Relaxed structures from a DFT study of CCHCHCHO adsorbed on Mo(321)

They can include metastable forms and reference structures, such as a clean host or a free molecule. Learned potentials proposed many of the starting structures, and made any amorphous part.

A slab (C4H3Mo66O), relaxed in rev-vdW-DF2 with the first 30 atoms held:
74
Lattice="9.9571 0 0 -1.9914 11.1768 0 0 0 25" pbc="T T F"
Mo 0 0 6
Mo 7.966 1.863 6
Mo 5.974 3.726 6
Mo 3.983 5.588 6
Mo 1.991 7.451 6
Mo 0 9.314 6
Mo 2.987 0.532 6.841
Mo 0.996 2.395 6.841
Mo 8.961 4.258 6.841
Mo 6.97 6.121 6.841
Mo 4.978 7.983 6.841
Mo 2.987 9.846 6.841
Mo 5.974 1.065 7.683
Mo 3.983 2.927 7.683
Mo 1.991 4.79 7.683
Mo 0 6.653 7.683
Mo 7.966 8.516 7.683
Mo 5.974 10.379 7.683
Mo 8.961 1.597 8.525
Mo 6.97 3.46 8.525
Mo 4.978 5.322 8.525
Mo 2.987 7.185 8.525
Mo 0.996 9.048 8.525
Mo -0.996 10.911 8.525
Mo 3.983 0.266 9.366
Mo 1.991 2.129 9.366
Mo 0 3.992 9.366
Mo 7.966 5.854 9.366
Mo 5.974 7.717 9.366
Mo 3.983 9.58 9.366
Mo 6.989 0.804 10.214
Mo 4.998 2.653 10.219
Mo 3.003 4.52 10.217
Mo 1.006 6.384 10.218
Mo -0.99 8.243 10.181
Mo 6.981 10.105 10.222
Mo 0.035 1.307 11.067
Mo 8.009 3.168 11.07
Mo 6.014 5.028 11.066
Mo 4.022 6.91 11.07
Mo 2.029 8.751 11.071
Mo 0.038 10.617 11.067
Mo 3.015 1.842 11.907
Mo 1.018 3.712 11.931
Mo -0.969 5.581 11.895
Mo 6.978 7.459 11.873
Mo 5.009 9.332 11.862
Mo 3.022 11.138 11.916
Mo -0.013 7.971 12.737
Mo 7.971 0.516 12.783
Mo 5.985 2.38 12.767
Mo 4.006 4.241 12.772
Mo 2.072 6.086 12.77
Mo 7.966 9.82 12.75
Mo 0.955 1.069 13.475
Mo 8.926 2.936 13.487
Mo 6.983 4.767 13.482
Mo 5 6.706 13.456
Mo 0.958 10.44 13.504
Mo 2.961 8.497 13.55
Mo 3.941 1.575 14.223
Mo 1.958 3.425 14.226
Mo 3.979 10.848 14.235
Mo 0.039 5.477 14.309
Mo 7.863 7.136 14.308
Mo 5.961 9.065 14.328
C 1.257 7.495 14.419
C 0.842 7.032 15.72
H -0.815 9.37 15.652
C -1.283 8.401 15.861
O 7.3 8.366 15.952
C -0.539 7.204 16.169
H 1.584 6.642 16.427
H -0.887 6.591 17.01

A slab (C4H3Mo66O), relaxed in rev-vdW-DF2 with the first 30 atoms held:
74
Lattice="9.9571 0 0 -1.9914 11.1768 0 0 0 25" pbc="T T F"
Mo 0 0 6
Mo 7.966 1.863 6
Mo 5.974 3.726 6
Mo 3.983 5.588 6
Mo 1.991 7.451 6
Mo 0 9.314 6
Mo 2.987 0.532 6.841
Mo 0.996 2.395 6.841
Mo 8.961 4.258 6.841
Mo 6.97 6.121 6.841
Mo 4.978 7.983 6.841
Mo 2.987 9.846 6.841
Mo 5.974 1.065 7.683
Mo 3.983 2.927 7.683
Mo 1.991 4.79 7.683
Mo 0 6.653 7.683
Mo 7.966 8.516 7.683
Mo 5.974 10.379 7.683
Mo 8.961 1.597 8.525
Mo 6.97 3.46 8.525
Mo 4.978 5.322 8.525
Mo 2.987 7.185 8.525
Mo 0.996 9.048 8.525
Mo -0.996 10.911 8.525
Mo 3.983 0.266 9.366
Mo 1.991 2.129 9.366
Mo 0 3.992 9.366
Mo 7.966 5.854 9.366
Mo 5.974 7.717 9.366
Mo 3.983 9.58 9.366
Mo 6.985 0.79 10.213
Mo 4.994 2.654 10.209
Mo 3 4.516 10.207
Mo 1.013 6.379 10.209
Mo -0.975 8.251 10.213
Mo 6.987 10.113 10.208
Mo 0.035 1.307 11.066
Mo 8.001 3.18 11.075
Mo 6.018 5.038 11.078
Mo 4.02 6.878 11.092
Mo 2.037 8.747 11.084
Mo 0.039 10.617 11.068
Mo 3.003 1.817 11.905
Mo 1.021 3.717 11.863
Mo -0.935 5.593 11.876
Mo 7.019 7.428 11.899
Mo 5.015 9.281 11.918
Mo 3.023 11.15 11.897
Mo 4.031 4.167 12.733
Mo 8.001 0.518 12.758
Mo 6.025 2.327 12.764
Mo 2.022 6.092 12.756
Mo 0.015 7.976 12.761
Mo 7.99 9.835 12.766
Mo 0.974 1.093 13.484
Mo 8.969 2.958 13.482
Mo 0.971 10.379 13.502
Mo 6.93 4.778 13.562
Mo 4.935 6.665 13.621
Mo 2.955 8.61 13.554
Mo 3.974 1.525 14.222
Mo -0.088 5.302 14.222
Mo 7.929 7.178 14.206
Mo 5.974 9.067 14.235
Mo 3.965 10.874 14.244
Mo 1.996 3.494 14.268
C 5.114 4.771 14.526
O 3.017 6.734 14.622
C 4.173 4.041 15.336
C 2.255 5.72 15.308
H 4.587 3.174 15.908
C 2.959 4.605 15.909
H 1.509 6.223 15.952
H 2.631 4.258 16.893

A slab (C4H3Mo66O), relaxed in rev-vdW-DF2 with the first 30 atoms held:
74
Lattice="9.9571 0 0 -1.9914 11.1768 0 0 0 25" pbc="T T F"
Mo 0 0 6
Mo 7.966 1.863 6
Mo 5.974 3.726 6
Mo 3.983 5.588 6
Mo 1.991 7.451 6
Mo 0 9.314 6
Mo 2.987 0.532 6.841
Mo 0.996 2.395 6.841
Mo 8.961 4.258 6.841
Mo 6.97 6.121 6.841
Mo 4.978 7.983 6.841
Mo 2.987 9.846 6.841
Mo 5.974 1.065 7.683
Mo 3.983 2.927 7.683
Mo 1.991 4.79 7.683
Mo 0 6.653 7.683
Mo 7.966 8.516 7.683
Mo 5.974 10.379 7.683
Mo 8.961 1.597 8.525
Mo 6.97 3.46 8.525
Mo 4.978 5.322 8.525
Mo 2.987 7.185 8.525
Mo 0.996 9.048 8.525
Mo -0.996 10.911 8.525
Mo 3.983 0.266 9.366
Mo 1.991 2.129 9.366
Mo 0 3.992 9.366
Mo 7.966 5.854 9.366
Mo 5.974 7.717 9.366
Mo 3.983 9.58 9.366
Mo 6.986 0.808 10.223
Mo 4.986 2.657 10.19
Mo 3.006 4.515 10.223
Mo 1.017 6.384 10.218
Mo -0.978 8.241 10.221
Mo 6.994 10.113 10.212
Mo 5.994 5.038 11.044
Mo 0.045 1.32 11.072
Mo 7.997 3.17 11.06
Mo 4.018 6.895 11.066
Mo 2.03 8.757 11.077
Mo 0.04 10.612 11.068
Mo 3.021 1.846 11.91
Mo 1.036 3.729 11.908
Mo -0.968 5.572 11.895
Mo 6.986 7.457 11.883
Mo 5.01 9.286 11.911
Mo 3.03 11.165 11.91
Mo 8.034 0.472 12.753
Mo 5.978 2.405 12.772
Mo 4.001 4.245 12.779
Mo 2.026 6.145 12.796
Mo 0.001 7.948 12.78
Mo 8.007 9.809 12.787
Mo 1.005 1.082 13.475
Mo 6.94 4.902 13.458
Mo 4.961 6.696 13.484
Mo 2.942 8.519 13.499
Mo 0.991 10.375 13.489
Mo 8.859 2.891 13.554
Mo 3.906 1.586 14.241
Mo 1.949 3.423 14.232
Mo 5.96 9.005 14.244
Mo 4.029 10.983 14.227
Mo -0.012 5.29 14.278
Mo 7.922 7.189 14.345
C 7.139 1.688 14.458
C 7.854 3.84 15.45
H 6.793 4.283 15.407
C 7.877 2.385 15.488
O 8.718 6.065 15.931
C 8.84 4.701 16.116
H 8.456 1.85 16.251
H -0.63 4.41 17.055

A slab (C4H3Mo66O), relaxed in rev-vdW-DF2 with the first 30 atoms held:
74
Lattice="9.9571 0 0 -1.9914 11.1768 0 0 0 25" pbc="T T F"
Mo 0 0 6
Mo 7.966 1.863 6
Mo 5.974 3.726 6
Mo 3.983 5.588 6
Mo 1.991 7.451 6
Mo 0 9.314 6
Mo 2.987 0.532 6.841
Mo 0.996 2.395 6.841
Mo 8.961 4.258 6.841
Mo 6.97 6.121 6.841
Mo 4.978 7.983 6.841
Mo 2.987 9.846 6.841
Mo 5.974 1.065 7.683
Mo 3.983 2.927 7.683
Mo 1.991 4.79 7.683
Mo 0 6.653 7.683
Mo 7.966 8.516 7.683
Mo 5.974 10.379 7.683
Mo 8.961 1.597 8.525
Mo 6.97 3.46 8.525
Mo 4.978 5.322 8.525
Mo 2.987 7.185 8.525
Mo 0.996 9.048 8.525
Mo -0.996 10.911 8.525
Mo 3.983 0.266 9.366
Mo 1.991 2.129 9.366
Mo 0 3.992 9.366
Mo 7.966 5.854 9.366
Mo 5.974 7.717 9.366
Mo 3.983 9.58 9.366
Mo 6.991 0.79 10.211
Mo 4.995 2.66 10.209
Mo 3.006 4.519 10.214
Mo 1.024 6.383 10.216
Mo -0.967 8.246 10.217
Mo 6.991 10.11 10.209
Mo 0.044 1.307 11.079
Mo 8.015 3.173 11.062
Mo 6.026 5.043 11.062
Mo 4.012 6.876 11.051
Mo 2.037 8.748 11.075
Mo 0.043 10.619 11.07
Mo 3.013 1.835 11.917
Mo 1.025 3.724 11.899
Mo -0.966 5.58 11.903
Mo 7.007 7.439 11.892
Mo 5.005 9.273 11.911
Mo 3.022 11.143 11.906
Mo 6.063 2.332 12.741
Mo 7.999 0.506 12.764
Mo 4.088 4.186 12.759
Mo 2.022 6.096 12.777
Mo 0.015 8.004 12.763
Mo 7.968 9.852 12.767
Mo 0.991 1.057 13.519
Mo 8.959 2.95 13.498
Mo 6.961 4.784 13.49
Mo 2.971 8.566 13.521
Mo 0.964 10.341 13.495
Mo 4.931 6.638 13.584
Mo 3.997 1.592 14.233
Mo 7.931 7.205 14.224
Mo 5.965 9.037 14.222
Mo 3.955 10.896 14.241
Mo 1.896 3.508 14.272
Mo -0.169 5.388 14.257
C 3.897 3.562 14.834
O 1.876 5.59 14.931
C 4.74 4.702 15.125
C 2.966 6.521 15.086
H 5.753 4.455 15.536
C 4.242 6.011 15.564
H 2.594 7.422 15.622
H 4.714 6.493 16.424

A slab (C4H3Mo66O), relaxed in rev-vdW-DF2 with the first 30 atoms held:
74
Lattice="9.9571 0 0 -1.9914 11.1768 0 0 0 25" pbc="T T F"
Mo 0 0 6
Mo 7.966 1.863 6
Mo 5.974 3.726 6
Mo 3.983 5.588 6
Mo 1.991 7.451 6
Mo 0 9.314 6
Mo 2.987 0.532 6.841
Mo 0.996 2.395 6.841
Mo 8.961 4.258 6.841
Mo 6.97 6.121 6.841
Mo 4.978 7.983 6.841
Mo 2.987 9.846 6.841
Mo 5.974 1.065 7.683
Mo 3.983 2.927 7.683
Mo 1.991 4.79 7.683
Mo 0 6.653 7.683
Mo 7.966 8.516 7.683
Mo 5.974 10.379 7.683
Mo 8.961 1.597 8.525
Mo 6.97 3.46 8.525
Mo 4.978 5.322 8.525
Mo 2.987 7.185 8.525
Mo 0.996 9.048 8.525
Mo -0.996 10.911 8.525
Mo 3.983 0.266 9.366
Mo 1.991 2.129 9.366
Mo 0 3.992 9.366
Mo 7.966 5.854 9.366
Mo 5.974 7.717 9.366
Mo 3.983 9.58 9.366
Mo 6.992 0.803 10.218
Mo 4.995 2.654 10.216
Mo 3.006 4.518 10.221
Mo 1.021 6.379 10.216
Mo -0.978 8.235 10.21
Mo 6.992 10.116 10.213
Mo 7.987 3.175 11.043
Mo 5.995 5.029 11.042
Mo 0.026 1.318 11.09
Mo 4.025 6.898 11.065
Mo 2.035 8.753 11.069
Mo 0.034 10.623 11.063
Mo 3.024 1.848 11.912
Mo 1.031 3.718 11.908
Mo -0.979 5.571 11.913
Mo 6.983 7.441 11.869
Mo 5.024 9.308 11.889
Mo 3.022 11.148 11.901
Mo 5.998 2.376 12.746
Mo 4.071 4.255 12.749
Mo 7.982 0.528 12.785
Mo 2.056 6.085 12.786
Mo 0.007 7.96 12.767
Mo 7.994 9.796 12.77
Mo 0.989 1.015 13.483
Mo 7.031 4.839 13.542
Mo 4.992 6.718 13.461
Mo 2.951 8.537 13.488
Mo 0.964 10.384 13.474
Mo 8.907 2.935 13.61
Mo 3.951 1.572 14.216
Mo 5.973 9.017 14.217
Mo 3.95 10.871 14.211
Mo 1.943 3.38 14.258
Mo 0.041 5.396 14.277
Mo 7.961 7.202 14.355
C 0.243 3.53 15.36
C 7.729 3.797 15.705
C 7.588 5.253 15.808
C 8.973 3.053 15.876
O 8.736 6.061 15.916
H 6.828 3.264 16.025
H 8.901 2.108 16.43
H 6.777 5.586 16.47
